Relaxed point defects in Sr3Ba3Lu2Ir2O12 (R32)

Each is one defect in a periodic cell, named by the atoms that it adds and removes. Nearby atoms may have rearranged, and its site needn't be the most stable one. Unless it was free, the lattice is the bulk crystal's, which may come from another functional.

One O vacancy (Ba9Ir6Lu6O35Sr9, charge +1, atomic moments summing to 1 μB), relaxed in r2SCAN:
65
Lattice="5.01 -8.6776 0 -5.01 -8.6776 0 0 0 -11.4562" pbc="T T T"
Sr -1.299 -8.678 -11.365
O 0.64 -13.051 -11.089
O -1.578 -11.401 -11.083
O 0.975 -10.305 -11.079
Ir 0.025 -5.757 -10.477
O -0.646 -15.857 -10.014
O 4.084 -10.008 -10.009
O -3.358 -8.852 -9.911
Ba -3.147 -6.09 -9.559
Ba 1.336 -2.895 -9.552
Lu 0.014 -11.577 -9.532
Ba 1.882 -8.369 -9.548
O -0.662 -7.283 -9.151
O 1.68 -5.621 -9.135
O -0.955 -4.423 -9.142
Ir -5.002 -8.682 -8.647
O 0.97 -12.851 -7.968
O -1.573 -11.759 -7.972
O 0.647 -10.085 -7.984
Sr -1.338 -14.435 -7.636
Sr 3.174 -11.301 -7.642
Sr -1.816 -8.967 -7.648
Lu 0.009 -5.785 -7.641
O -4.023 -7.403 -7.299
O 0.69 -1.461 -7.319
O 3.401 -8.532 -7.249
Ir 0.012 -11.551 -6.644
O -0.951 -7.152 -6.119
O 1.663 -5.95 -6.11
O -0.698 -4.292 -6.11
Lu -4.995 -8.676 -5.846
Ba 1.828 -14.17 -5.724
Ba 1.289 -8.672 -5.724
Ba 1.832 -3.193 -5.735
O -0.675 -13.071 -5.328
O 1.68 -11.356 -5.303
O -0.99 -10.212 -5.303
Ir 0.003 -5.807 -4.786
O 0.417 -15.903 -4.231
O 0.666 -1.339 -4.221
Lu 0.011 -11.576 -3.804
Sr 3.121 -5.961 -3.804
Sr -1.341 -3.054 -3.799
Sr -1.789 -8.377 -3.727
O 0.686 -7.265 -3.456
O -1.601 -5.7 -3.454
O 0.914 -4.479 -3.447
Ir 4.746 -8.696 -3.005
O -0.986 -12.914 -2.288
O 1.657 -11.786 -2.296
O -0.664 -10.071 -2.307
Ba 1.321 -14.505 -1.89
Ba -3.158 -11.208 -1.902
Ba 1.774 -9.016 -1.854
Lu 0.014 -5.787 -1.887
O 3.998 -7.359 -1.639
O -0.724 -1.483 -1.629
O -3.175 -8.465 -1.366
Ir 0.006 -11.588 -0.96
O 0.683 -4.301 -0.369
O 0.959 -7.068 -0.347
O -1.57 -5.865 -0.348
Lu -4.933 -8.667 -0.088
Sr -1.837 -14.163 -0.004
Sr -1.83 -3.186 -0.003

One Ba vacancy (Ba8Ir6Lu6O36Sr9, charge -2), loosely relaxed in r2SCAN:
65
Lattice="5.01 -8.6776 0 -5.01 -8.6776 0 0 0 -11.4562" pbc="T T T"
Sr 3.165 -11.838 -11.434
O 0.658 -13.052 -11.118
O -1.601 -11.42 -11.111
O 0.947 -10.278 -11.098
Ir 0.005 -5.777 -10.471
O -0.67 -15.825 -9.95
O -3.34 -8.865 -9.975
O 4.025 -10.012 -9.947
Lu -0.007 -11.599 -9.567
Ba 1.842 -8.369 -9.464
Ba -3.145 -6.121 -9.525
Ba 1.287 -2.874 -9.518
O -0.664 -7.306 -9.146
O 1.658 -5.613 -9.147
O -0.97 -4.446 -9.119
Ir -4.997 -8.672 -8.608
O 0.922 -12.902 -8.019
O -1.605 -11.748 -8.02
O 0.65 -10.163 -8.043
Sr -1.367 -14.484 -7.615
Lu 0.011 -5.8 -7.589
Sr 3.064 -11.17 -7.514
Sr -1.629 -8.979 -7.537
O 3.435 -8.465 -7.304
O -4.062 -7.388 -7.274
O 0.626 -1.464 -7.269
Ir -0.007 -11.597 -6.687
O -1.01 -7.082 -6.097
O 1.648 -5.855 -6.107
O -0.693 -4.245 -6.114
Ba -3.17 -11.858 -5.721
Lu 4.962 -8.678 -5.729
Ba -3.168 -5.494 -5.737
O 1.646 -11.499 -5.35
O -1.013 -10.271 -5.363
O -0.694 -13.11 -5.346
Ir -0.006 -5.756 -4.772
O 0.629 -15.891 -4.19
O -4.07 -9.97 -4.183
O 3.434 -8.881 -4.155
Lu 0.008 -11.552 -3.872
Sr -1.625 -8.372 -3.923
Sr 3.062 -6.184 -3.942
Sr -1.366 -2.868 -3.846
O 0.65 -7.19 -3.415
O -1.604 -5.605 -3.439
O 0.92 -4.45 -3.438
Ir -4.998 -8.681 -2.85
O -0.969 -12.906 -2.34
O 1.658 -11.738 -2.313
O -0.663 -10.045 -2.313
Ba 1.842 -8.98 -1.994
Ba 1.286 -14.48 -1.938
Ba -3.144 -11.232 -1.937
Lu -0.006 -5.755 -1.891
O -3.341 -8.49 -1.484
O 4.026 -7.34 -1.511
O -0.671 -1.528 -1.508
Ir 0.005 -11.574 -0.988
O 0.949 -7.073 -0.36
O -1.6 -5.933 -0.349
O 0.657 -4.299 -0.341
Sr -1.333 -8.677 -0.003
Lu 5.005 -8.676 -0.001
Sr 3.167 -5.514 -0.025

One Ba vacancy (Ba8Ir6Lu6O36Sr9, charge -1, atomic moments summing to 1 μB), loosely relaxed in r2SCAN:
65
Lattice="5.01 -8.6776 0 -5.01 -8.6776 0 0 0 -11.4562" pbc="T T T"
Sr 3.162 -11.838 -11.435
O 0.655 -13.053 -11.116
O -1.599 -11.418 -11.108
O 0.944 -10.279 -11.099
Ir 0.003 -5.777 -10.472
O -3.352 -8.863 -9.963
O -0.673 -15.84 -9.94
O 4.032 -10.011 -9.943
Lu -0.005 -11.596 -9.571
Ba 1.831 -8.372 -9.473
Ba -3.145 -6.113 -9.529
Ba 1.291 -2.885 -9.521
O 1.654 -5.618 -9.15
O -0.669 -7.304 -9.148
O -0.973 -4.45 -9.118
Ir -4.996 -8.67 -8.608
O 0.915 -12.893 -7.997
O -1.595 -11.739 -8.002
O 0.654 -10.164 -8.037
Sr -1.38 -14.492 -7.614
Lu 0.009 -5.804 -7.595
Sr 3.079 -11.172 -7.528
Sr -1.625 -8.97 -7.54
O 3.445 -8.47 -7.315
O -4.073 -7.381 -7.277
O 0.63 -1.452 -7.28
Ir -0.003 -11.59 -6.684
O -1.007 -7.081 -6.094
O 1.636 -5.853 -6.092
O -0.694 -4.255 -6.094
Lu 4.967 -8.669 -5.73
Ba -3.171 -5.501 -5.728
Ba 1.833 -3.179 -5.727
O -0.696 -13.103 -5.359
O 1.64 -11.496 -5.369
O -1.002 -10.281 -5.377
Ir -0.001 -5.762 -4.773
O 0.626 -15.889 -4.187
O -4.066 -9.957 -4.178
O 3.444 -8.866 -4.142
Lu 0.013 -11.562 -3.862
Sr -1.623 -8.38 -3.928
Sr 3.077 -6.168 -3.928
Sr -1.373 -2.86 -3.838
O -1.592 -5.607 -3.454
O 0.654 -7.184 -3.429
O 0.918 -4.45 -3.447
Ir -4.995 -8.679 -2.852
O -0.969 -12.912 -2.338
O 1.656 -11.741 -2.312
O -0.669 -10.053 -2.317
Ba 1.826 -8.983 -1.985
Ba 1.294 -14.472 -1.937
Ba -3.144 -11.245 -1.927
Lu 0 -5.75 -1.888
O -3.351 -8.499 -1.497
O 4.033 -7.352 -1.522
O -0.674 -1.522 -1.516
Ir 0.003 -11.576 -0.987
O 0.948 -7.069 -0.357
O -1.596 -5.935 -0.35
O 0.655 -4.3 -0.34
Sr -1.337 -8.678 -0.003
Lu 5 -8.685 -0.002
Sr 3.168 -5.514 -0.027

One Sr vacancy (Ba9Ir6Lu6O36Sr8, charge -2), loosely relaxed in r2SCAN:
65
Lattice="5.01 -8.6776 0 -5.01 -8.6776 0 0 0 -11.4562" pbc="T T T"
O 0.686 -13.111 -11.124
O -1.562 -11.664 -11.113
O 1.103 -10.44 -11.115
Ir 0.04 -5.706 -10.46
O -0.693 -15.853 -9.943
O 4.014 -10.012 -9.941
O -3.43 -8.876 -9.874
Lu 0.014 -11.601 -9.614
Ba 1.747 -8.368 -9.628
Ba -3.077 -6.191 -9.641
Ba 1.339 -2.866 -9.562
O -0.629 -7.192 -9.052
O 1.679 -5.597 -9.104
O -0.961 -4.403 -9.108
Ir 4.959 -8.684 -8.596
O 0.936 -12.896 -8.053
O -1.598 -11.719 -8.019
O 0.629 -10.107 -8.034
Sr -1.321 -14.485 -7.66
Sr 3.161 -11.262 -7.658
Sr -1.822 -8.941 -7.739
Lu 0.029 -5.734 -7.594
O 3.35 -8.49 -7.258
O -4.092 -7.386 -7.275
O 0.601 -1.482 -7.263
Ir -0.001 -11.585 -6.715
O -0.973 -7.109 -6.102
O 1.674 -5.942 -6.075
O -0.676 -4.234 -6.073
Ba -3.149 -5.491 -5.755
Ba -3.15 -11.866 -5.71
Ba 1.261 -8.679 -5.734
Lu 4.974 -8.681 -5.733
O -0.677 -13.125 -5.393
O 1.672 -11.415 -5.39
O -0.973 -10.247 -5.364
Ir 0.001 -5.773 -4.75
O 0.6 -15.876 -4.203
O -4.089 -9.971 -4.189
O 3.35 -8.868 -4.208
Lu 0.028 -11.623 -3.873
Sr 3.161 -6.094 -3.804
Sr -1.323 -2.871 -3.808
Sr -1.822 -8.417 -3.726
O 0.63 -7.251 -3.433
O -1.597 -5.637 -3.447
O 0.936 -4.462 -3.411
Ir 4.959 -8.675 -2.87
O -0.961 -12.954 -2.356
O 1.679 -11.761 -2.36
O -0.629 -10.166 -2.412
Ba 1.339 -14.492 -1.903
Lu 0.015 -5.76 -1.851
Ba -3.076 -11.166 -1.823
Ba 1.746 -8.989 -1.835
O -3.43 -8.481 -1.592
O 4.012 -7.346 -1.525
O -0.694 -1.507 -1.524
Ir 0.04 -11.652 -1.004
O -1.562 -5.693 -0.351
O 1.102 -6.919 -0.347
O 0.687 -4.249 -0.341
Sr -1.811 -14.192 -0.007
Lu -4.992 -8.679 -0.005
Sr -1.81 -3.165 0

One Lu vacancy (Ba9Ir6Lu5O36Sr9, charge -3), loosely relaxed in r2SCAN:
65
Lattice="5.01 -8.6776 0 -5.01 -8.6776 0 0 0 -11.4562" pbc="T T T"
Sr -1.765 -3.058 -11.455
O 0.594 -13.06 -11.104
O -1.585 -11.336 -11.103
O 0.995 -10.31 -11.102
Ir 0.002 -5.784 -10.478
O -0.735 -15.687 -9.701
O 3.94 -10.15 -9.697
O -3.194 -8.87 -9.695
Lu 0.003 -11.57 -9.565
Ba 1.971 -8.38 -9.612
Ba -3.231 -6.19 -9.604
Ba 1.266 -2.781 -9.607
O -0.613 -7.316 -9.14
O 1.633 -5.553 -9.136
O -1.014 -4.487 -9.137
Ir -5.008 -8.676 -8.583
O 0.937 -12.875 -8.017
O -1.598 -11.726 -8.017
O 0.665 -10.104 -8.017
Lu -0.001 -5.784 -7.651
Sr -1.35 -14.45 -7.647
Sr 3.176 -11.299 -7.645
Sr -1.815 -8.957 -7.642
O 3.393 -8.479 -7.253
O -4.03 -7.371 -7.252
O 0.64 -1.501 -7.253
Ir 0.002 -11.568 -6.685
O -0.967 -7.121 -6.116
O 1.644 -5.955 -6.116
O -0.673 -4.276 -6.114
Ba -3.159 -11.88 -5.727
Lu -5.006 -8.677 -5.73
Ba 1.309 -8.677 -5.729
Ba -3.159 -5.471 -5.733
O -0.673 -13.078 -5.345
O 1.644 -11.399 -5.342
O -0.967 -10.232 -5.344
Ir 0.002 -5.785 -4.775
O 0.64 -15.852 -4.206
O -4.029 -9.981 -4.208
O 3.393 -8.872 -4.207
Lu -0.002 -11.567 -3.808
Sr -1.815 -8.396 -3.819
Sr 3.176 -6.053 -3.813
Sr -1.352 -2.903 -3.815
O 0.665 -7.249 -3.442
O -1.597 -5.625 -3.442
O 0.938 -4.479 -3.442
Ir -5.007 -8.676 -2.876
O -1.013 -12.866 -2.323
O 1.634 -11.8 -2.323
O -0.613 -10.037 -2.32
Ba -3.229 -11.163 -1.858
Lu 0.004 -5.785 -1.894
Ba 1.265 -14.571 -1.849
Ba 1.971 -8.973 -1.848
O -3.193 -8.483 -1.766
O 3.94 -7.203 -1.762
O -0.735 -1.668 -1.761
Ir 0.002 -11.568 -0.982
O 0.999 -7.04 -0.357
O -1.583 -6.019 -0.358
O 0.591 -4.291 -0.356
Sr -1.763 -14.294 -0.003
Sr -1.473 -8.677 -0.002

One Lu vacancy (Ba9Ir6Lu5O36Sr9, charge -2, atomic moments summing to 1 μB), loosely relaxed in r2SCAN:
65
Lattice="5.01 -8.6776 0 -5.01 -8.6776 0 0 0 -11.4562" pbc="T T T"
O 0.588 -13.065 -11.099
O -1.586 -11.334 -11.098
O 0.996 -10.312 -11.098
Ir 0.002 -5.786 -10.485
O -0.725 -15.729 -9.695
O 3.964 -10.123 -9.694
O -3.235 -8.863 -9.69
Lu 0.004 -11.57 -9.562
Ba 1.939 -8.378 -9.613
Ba -3.213 -6.165 -9.606
Ba 1.276 -2.81 -9.609
O -0.625 -7.317 -9.15
O 1.64 -5.563 -9.147
O -1.009 -4.479 -9.148
Ir -5.008 -8.675 -8.603
O 0.936 -12.875 -8.011
O -1.598 -11.724 -8.011
O 0.666 -10.104 -8.01
Lu -0.001 -5.784 -7.657
Sr -1.355 -14.431 -7.645
Sr 3.164 -11.312 -7.646
Sr -1.797 -8.961 -7.641
O 3.415 -8.492 -7.268
O -4.051 -7.378 -7.265
O 0.644 -1.472 -7.268
Ir 0.001 -11.568 -6.678
O -0.965 -7.123 -6.122
O 1.647 -5.953 -6.122
O -0.673 -4.274 -6.121
Ba -3.163 -11.874 -5.728
Lu -5.004 -8.673 -5.73
Ba 1.316 -8.677 -5.728
Ba -3.159 -5.472 -5.733
O -0.676 -13.078 -5.339
O 1.644 -11.399 -5.335
O -0.967 -10.229 -5.338
Ir 0.003 -5.784 -4.781
O 0.644 -15.873 -4.194
O -4.053 -9.966 -4.193
O 3.415 -8.854 -4.192
Lu -0.003 -11.568 -3.802
Sr -1.796 -8.391 -3.819
Sr 3.162 -6.039 -3.813
Sr -1.356 -2.918 -3.813
O 0.668 -7.248 -3.449
O -1.596 -5.626 -3.448
O 0.938 -4.477 -3.449
Ir -5.007 -8.674 -2.856
O -1.008 -12.877 -2.313
O 1.638 -11.791 -2.313
O -0.626 -10.038 -2.309
Ba -3.213 -11.19 -1.855
Lu 0.005 -5.785 -1.897
Ba 1.278 -14.544 -1.849
Ba 1.94 -8.977 -1.848
O -3.234 -8.495 -1.77
O 3.969 -7.238 -1.768
O -0.723 -1.633 -1.764
Ir 0 -11.57 -0.975
O 1.004 -7.04 -0.361
O -1.583 -6.025 -0.363
O 0.591 -4.292 -0.36
Sr -1.761 -14.302 -0.003
Sr -1.482 -8.679 -0.003
Sr -1.758 -3.048 0.001

One Ir vacancy (Ba9Ir5Lu6O36Sr9, charge -3), loosely relaxed in r2SCAN:
65
Lattice="5.01 -8.6776 0 -5.01 -8.6776 0 0 0 -11.4562" pbc="T T T"
Lu 5.008 -8.674 -11.248
O 0.736 -12.984 -11.106
O -1.596 -11.5 -11.103
O 0.852 -10.219 -11.104
Ir -0.001 -5.783 -10.452
O -0.709 -15.67 -10.085
O 3.903 -10.126 -10.09
O -3.201 -8.907 -10.091
Lu 0.002 -11.569 -9.549
Ba 1.96 -8.366 -9.506
Ba -3.226 -6.196 -9.505
Ba 1.254 -2.786 -9.504
O -0.645 -7.306 -9.116
O 1.636 -5.578 -9.113
O -0.997 -4.466 -9.115
O 0.873 -12.915 -8.01
O -1.604 -11.658 -8.012
O 0.721 -10.135 -8.009
Sr -1.314 -14.578 -7.702
Sr 3.263 -11.193 -7.706
Sr -1.948 -8.931 -7.695
Lu -0.004 -5.783 -7.602
O 3.289 -8.301 -7.164
O -3.817 -7.373 -7.164
O 0.534 -1.677 -7.166
Ir -0.003 -11.569 -6.684
O -0.931 -7.138 -6.078
O 1.639 -5.913 -6.079
O -0.71 -4.295 -6.078
Lu -5.006 -8.672 -5.984
Ba 1.854 -14.134 -5.695
Ba 1.291 -8.676 -5.692
Ba 1.857 -3.216 -5.686
O -0.67 -13.087 -5.336
O 1.644 -11.386 -5.333
O -0.982 -10.232 -5.336
Ir -0.002 -5.782 -4.74
O 0.593 -15.868 -4.194
O -4.028 -9.93 -4.2
O 3.429 -8.901 -4.2
Sr -1.936 -8.404 -3.874
Sr 3.239 -6.15 -3.868
Sr -1.306 -2.795 -3.868
Lu -0.005 -11.567 -3.832
O 0.747 -7.209 -3.407
O -1.61 -5.717 -3.404
O 0.855 -4.419 -3.405
Ir 5.008 -8.675 -2.87
O -0.963 -12.929 -2.331
O 1.657 -11.722 -2.331
O -0.7 -10.052 -2.33
Ba 1.279 -14.51 -1.866
Ba -3.191 -11.205 -1.871
Ba 1.902 -8.987 -1.869
Lu 0.003 -5.784 -1.884
O -3.366 -8.476 -1.541
O 4.013 -7.352 -1.537
O -0.655 -1.525 -1.542
Ir -0.002 -11.568 -0.983
O 0.977 -7.054 -0.339
O -1.588 -5.994 -0.342
O 0.611 -4.3 -0.338
Sr 3.149 -5.478 -0.053
Sr -1.313 -8.66 -0.048
Sr -1.838 -3.209 -0.043

One interstitial O atom (Ba9Ir6Lu6O37Sr9, charge -2), loosely relaxed in r2SCAN:
67
Lattice="5.01 -8.6776 0 -5.01 -8.6776 0 0 0 -11.4562" pbc="T T T"
Sr -1.82 -3.17 -11.445
O 0.646 -13.037 -11.076
O -1.606 -11.389 -11.064
O 0.957 -10.29 -11.076
Ir 0.01 -5.802 -10.522
O -0.703 -15.804 -9.982
O 4.062 -10.007 -9.961
O -3.328 -8.84 -9.988
Ba -3.155 -6.104 -9.553
Lu -0.001 -11.585 -9.522
Ba 1.892 -8.384 -9.547
Ba 1.298 -2.877 -9.537
O -0.666 -7.356 -9.218
O 1.665 -5.62 -9.194
O -0.956 -4.482 -9.189
Ir -4.955 -8.608 -8.637
O 0.889 -12.918 -7.993
O -1.613 -11.754 -8.024
O 0.686 -10.148 -7.973
Lu 0.029 -5.897 -7.677
Sr -1.348 -14.449 -7.62
Sr 3.141 -11.377 -7.608
Sr -1.767 -9.005 -7.615
O -4.011 -9.967 -7.429
O 3.448 -8.269 -7.356
O -4.038 -7.326 -7.327
Ir -0.057 -11.619 -6.649
O -0.758 -4.53 -6.241
O -0.898 -7.258 -6.115
O 1.637 -6.011 -6.136
Ba 1.634 -3.131 -5.757
Ba 1.459 -8.806 -5.701
Ba -3.194 -5.534 -5.731
O -0.954 -1.904 -5.721
Lu -0.031 -0.084 -5.729
O -0.794 -13.095 -5.341
O -1.002 -10.27 -5.326
O 1.497 -11.551 -5.238
Ir -0.008 -5.867 -4.813
O 0.653 -15.822 -4.129
O -3.808 -9.788 -4.088
O 3.402 -8.52 -4.055
Lu -0.102 -11.603 -3.792
Sr -1.795 -8.39 -3.842
Sr 3.132 -6.054 -3.837
Sr -1.407 -2.973 -3.813
O -1.605 -5.705 -3.465
O 0.875 -4.472 -3.489
O 0.687 -7.265 -3.434
Ir 0.039 -17.279 -2.826
O 1.607 -11.758 -2.27
O -0.679 -10.046 -2.271
O -1.022 -12.928 -2.248
Ba 1.298 -14.465 -1.901
Ba -3.186 -11.23 -1.924
Ba 1.873 -8.999 -1.915
Lu 0.004 -5.797 -1.938
O -3.318 -8.498 -1.476
O 4.014 -7.311 -1.482
O -0.667 -1.5 -1.504
Ir -0.016 -11.572 -0.941
O 0.954 -7.096 -0.393
O -1.588 -5.95 -0.388
O 0.645 -4.321 -0.382
Lu 0.007 -17.337 -0.004
Sr -1.327 -8.686 -0.003
Sr 3.162 -5.493 -0.003

One interstitial O atom (Ba9Ir6Lu6O37Sr9, charge -1, atomic moments summing to 0.9 μB), loosely relaxed in r2SCAN:
67
Lattice="5.01 -8.6776 0 -5.01 -8.6776 0 0 0 -11.4562" pbc="T T T"
Sr -1.823 -3.173 -11.449
O 0.641 -13.038 -11.075
O -1.61 -11.39 -11.067
O 0.947 -10.289 -11.075
Ir 0.012 -5.805 -10.52
O -0.686 -15.828 -9.966
O -3.349 -8.831 -9.984
O 4.059 -10.008 -9.948
Ba 1.872 -8.385 -9.55
Ba -3.142 -6.09 -9.551
Ba 1.295 -2.898 -9.551
Lu -0.009 -11.582 -9.521
O -0.668 -7.355 -9.216
O 1.667 -5.624 -9.194
O -0.956 -4.483 -9.186
Ir -4.954 -8.61 -8.635
O 0.879 -12.914 -7.988
O -1.627 -11.73 -8.017
O 0.681 -10.143 -7.97
Lu 0.025 -5.894 -7.674
Sr -1.351 -14.425 -7.623
Sr 3.126 -11.39 -7.607
Sr -1.758 -8.999 -7.616
O -4.056 -9.957 -7.444
O 3.476 -8.272 -7.376
O -4.027 -7.335 -7.328
Ir -0.064 -11.611 -6.647
O -0.748 -4.517 -6.223
O -0.894 -7.255 -6.115
O 1.646 -6.012 -6.138
Ba 1.645 -3.137 -5.755
Ba 1.455 -8.806 -5.705
Ba -3.19 -5.529 -5.732
O -0.95 -1.868 -5.726
Lu -0.018 -0.057 -5.735
O -0.798 -13.09 -5.342
O -1.01 -10.264 -5.32
O 1.499 -11.546 -5.246
Ir 0.004 -5.87 -4.813
O 0.645 -15.822 -4.132
O -3.842 -9.77 -4.065
O 3.436 -8.555 -4.033
Lu -0.099 -11.605 -3.79
Sr -1.775 -8.382 -3.841
Sr 3.129 -6.038 -3.839
Sr -1.411 -2.996 -3.827
O -1.594 -5.709 -3.468
O 0.888 -4.477 -3.491
O 0.707 -7.271 -3.443
Ir 0.036 -17.279 -2.83
O 1.608 -11.756 -2.271
O -0.686 -10.047 -2.268
O -1.02 -12.933 -2.248
Ba 1.31 -14.446 -1.906
Ba -3.178 -11.25 -1.915
Ba 1.854 -9.011 -1.899
Lu 0.012 -5.803 -1.938
O -3.349 -8.497 -1.495
O 4.04 -7.327 -1.491
O -0.667 -1.501 -1.517
Ir -0.02 -11.574 -0.94
O 0.96 -7.097 -0.389
O -1.584 -5.954 -0.389
O 0.649 -4.327 -0.383
Sr -1.336 -8.683 -0.007
Lu 5.006 -8.682 -0.002
Sr 3.17 -5.5 0

One interstitial Ba atom (Ba10Ir6Lu6O36Sr9, charge +2), loosely relaxed in r2SCAN:
67
Lattice="5.01 -8.6776 0 -5.01 -8.6776 0 0 0 -11.4562" pbc="T T T"
Sr -1.392 -8.603 -11.352
Lu 4.968 -8.611 -11.359
Sr 3.121 -11.76 -11.341
O 0.95 -10.161 -11.065
O 0.737 -12.861 -10.986
O -1.576 -11.178 -10.988
Ba -1.687 -13.877 -10.885
Ir -0.052 -5.725 -10.412
O -3.405 -8.801 -9.856
O 3.991 -9.945 -9.849
O -0.66 -15.798 -9.743
Lu 0.036 -11.4 -9.455
Ba 1.813 -8.284 -9.477
Ba 1.24 -2.793 -9.47
Ba -3.155 -6.03 -9.412
O -0.718 -7.23 -9.074
O -0.983 -4.373 -9.067
O 1.58 -5.573 -9.026
Ir -0.014 -17.322 -8.495
O 0.938 -12.77 -7.953
O -1.603 -11.752 -7.986
O 0.622 -9.984 -7.909
Sr -1.333 -14.382 -7.591
Sr 3.155 -11.229 -7.563
Sr -1.85 -8.911 -7.566
Lu -0.043 -5.726 -7.542
O -4.069 -7.366 -7.173
O 0.648 -1.49 -7.214
O 3.415 -8.404 -7.14
Ir -0.025 -11.509 -6.628
O -0.968 -7.094 -6.036
O 1.623 -5.893 -6.035
O -0.712 -4.204 -6.039
Ba 1.866 -14.09 -5.721
Lu -4.955 -8.746 -5.69
Ba 1.239 -8.657 -5.65
Ba 1.824 -3.181 -5.623
O -0.665 -13.054 -5.359
O 1.602 -11.328 -5.278
O -1.027 -10.191 -5.283
Ir -0.058 -5.715 -4.696
Sr 3.462 -6.324 -4.443
O 0.688 -15.897 -4.165
O 3.426 -8.84 -4.154
O -4.065 -9.939 -4.06
Lu -0.046 -11.512 -3.779
Sr -1.888 -8.348 -3.787
Sr -1.394 -2.823 -3.771
O -1.755 -5.597 -3.467
O 0.602 -7.125 -3.31
O 0.691 -4.347 -3.302
Ir -0.026 -17.299 -2.78
O -1.033 -12.821 -2.253
O 1.6 -11.699 -2.255
O -0.721 -9.999 -2.266
Sr 2.264 -5.731 -2.038
Ba 1.789 -9.01 -1.876
Ba 1.181 -14.387 -1.846
Ba -3.23 -11.077 -1.787
Lu -0.411 -5.72 -1.809
O -3.413 -8.4 -1.424
O 3.987 -7.268 -1.429
O -0.727 -1.42 -1.421
Ir -0.016 -11.46 -0.901
O 0.797 -7.017 -0.373
O 0.627 -4.33 -0.375
O -1.753 -5.86 -0.193

One interstitial Ba atom (Ba10Ir6Lu6O36Sr9, charge +1, atomic moments summing to 0.6 μB), loosely relaxed in r2SCAN:
67
Lattice="5.01 -8.6776 0 -5.01 -8.6776 0 0 0 -11.4562" pbc="T T T"
Sr -1.383 -8.608 -11.358
Lu 4.979 -8.633 -11.364
Sr 3.119 -11.771 -11.342
O 0.756 -12.857 -10.999
O -1.581 -11.177 -10.989
O 0.943 -10.16 -11.039
Ba -1.71 -13.893 -10.869
Ir -0.064 -5.728 -10.416
O 4 -9.976 -9.858
O -3.385 -8.816 -9.869
O -0.656 -15.849 -9.765
Ba 1.818 -8.291 -9.48
Ba 1.26 -2.817 -9.454
Lu 0.017 -11.433 -9.44
Ba -3.173 -6.03 -9.432
O -0.731 -7.235 -9.079
O -0.997 -4.375 -9.073
O 1.557 -5.583 -9.019
Ir -0.002 -0.003 -8.512
O 0.963 -12.751 -7.918
O -1.614 -11.636 -7.928
O 0.626 -9.979 -7.915
Sr -1.269 -14.372 -7.618
Sr 3.148 -11.224 -7.56
Sr -1.855 -8.918 -7.568
Lu -0.065 -5.726 -7.547
O 3.402 -8.518 -7.19
O -4.014 -7.401 -7.209
O 0.64 -1.502 -7.203
Ir -0.017 -11.472 -6.604
O 1.592 -5.88 -6.064
O -0.984 -7.088 -6.03
O -0.727 -4.204 -6.037
Ba 1.84 -14.095 -5.703
Lu -4.976 -8.71 -5.704
Ba 1.243 -8.645 -5.665
Ba 1.819 -3.169 -5.623
O -0.67 -12.995 -5.331
O 1.618 -11.32 -5.257
O -1.02 -10.162 -5.263
Ir -0.07 -5.71 -4.695
Sr 3.427 -6.306 -4.538
O 0.695 -15.893 -4.144
O -4.08 -9.931 -4.077
O 3.412 -8.836 -4.148
Lu -0.037 -11.491 -3.761
Sr -1.895 -8.339 -3.779
Sr -1.389 -2.809 -3.768
O -1.756 -5.589 -3.453
O 0.577 -7.138 -3.315
O 0.691 -4.343 -3.3
Ir -0.029 -17.301 -2.782
O -1.012 -12.797 -2.239
O 1.612 -11.689 -2.241
O -0.723 -9.983 -2.249
Sr 2.33 -5.748 -2.056
Ba 1.791 -9 -1.86
Ba 1.179 -14.39 -1.845
Ba -3.226 -11.089 -1.794
Lu -0.377 -5.717 -1.813
O -3.405 -8.412 -1.434
O 4.008 -7.29 -1.4
O -0.727 -1.439 -1.431
Ir -0.009 -11.451 -0.89
O 0.776 -7.031 -0.374
O 0.602 -4.312 -0.363
O -1.754 -5.863 -0.21

One interstitial Sr atom (Ba9Ir6Lu6O36Sr10, charge +2), loosely relaxed in r2SCAN:
67
Lattice="5.01 -8.6776 0 -5.01 -8.6776 0 0 0 -11.4562" pbc="T T T"
O 0.66 -13.125 -11.128
O -1.566 -11.374 -11.061
O 0.978 -10.337 -11.084
Ir 0.017 -5.811 -10.523
O -0.669 -15.882 -9.96
O 4.095 -10.066 -9.961
O -3.333 -8.864 -9.956
Lu 0.072 -11.698 -9.593
Ba 1.905 -8.397 -9.619
Ba 1.284 -2.959 -9.555
Ba -3.15 -6.146 -9.54
O -0.632 -7.357 -9.252
O 1.646 -5.636 -9.171
O -0.982 -4.495 -9.176
Ir 0.006 -0.024 -8.613
Sr -1.581 -9.255 -8.266
O -1.553 -11.812 -8.051
O 0.693 -10.184 -8.06
O 0.974 -12.91 -7.975
Sr -1.346 -14.482 -7.679
Sr 3.15 -11.344 -7.691
Lu -0.006 -5.831 -7.675
O 3.315 -8.61 -7.376
O -4.23 -7.354 -7.212
O 0.73 -1.399 -7.219
Ir 0.009 -11.605 -6.682
O -0.988 -7.157 -6.152
O -0.679 -4.322 -6.159
O 1.643 -6.019 -6.149
Sr -2.687 -8.716 -5.755
Ba 1.824 -3.336 -5.778
Ba 1.825 -14.081 -5.704
Ba 1.227 -8.708 -5.74
Lu 4.673 -8.706 -5.742
O -0.68 -13.092 -5.321
O 1.642 -11.397 -5.33
O -0.984 -10.257 -5.316
Ir 0.009 -5.809 -4.796
O 0.741 -16.02 -4.268
O 0.787 -1.38 -4.276
O 3.315 -8.807 -4.11
Lu -0.004 -11.581 -3.802
Sr 3.147 -6.071 -3.787
Sr -1.347 -2.93 -3.803
O 0.977 -4.505 -3.502
O 0.691 -7.232 -3.42
O -1.553 -5.6 -3.43
Sr -1.586 -8.166 -3.242
Ir 0.008 -0.037 -2.875
O -0.981 -12.92 -2.304
O 1.648 -11.779 -2.305
O -0.63 -10.054 -2.228
Ba 1.286 -14.46 -1.92
Ba -3.147 -11.265 -1.946
Ba 1.904 -9.015 -1.867
Lu 0.071 -5.721 -1.887
O -3.331 -8.548 -1.534
O 4.094 -7.349 -1.531
O -0.67 -1.535 -1.529
Ir 0.015 -11.602 -0.957
O 0.981 -7.076 -0.395
O -1.565 -6.032 -0.418
O 0.666 -4.29 -0.353
Sr -1.805 -14.21 -0.014
Lu -4.985 -8.707 -0.018
Sr -1.281 -8.705 -0.021
Sr -1.806 -3.206 -0.015
